Relaxed crystal structures

SrGeO3 (R-3), relaxed in r2SCAN:
{"group": "R-3", "cell": {"a": 5.238, "c": 16.113}, "sites": [["Sr", "6c", 0, 0, 0.1305], ["Ge", "6c", 0, 0, 0.3384], ["O", "18f", 0.0065, 0.4141, 0.9316]]}

SrSnO3 (R-3), relaxed in r2SCAN:
{"group": "R-3", "cell": {"a": 5.61, "c": 16.194}, "sites": [["Sr", "6c", 0, 0, 0.1338], ["Sn", "6c", 0, 0, 0.3422], ["O", "18f", 0.0144, 0.4019, 0.9272]]}

CaGeO3 (Pm-3m), relaxed in r2SCAN:
{"group": "Pm-3m", "cell": {"a": 3.733}, "sites": [["Ca", "1a", 0, 0, 0], ["Ge", "1b", 0.5, 0.5, 0.5], ["O", "3c", 0, 0.5, 0.5]]}
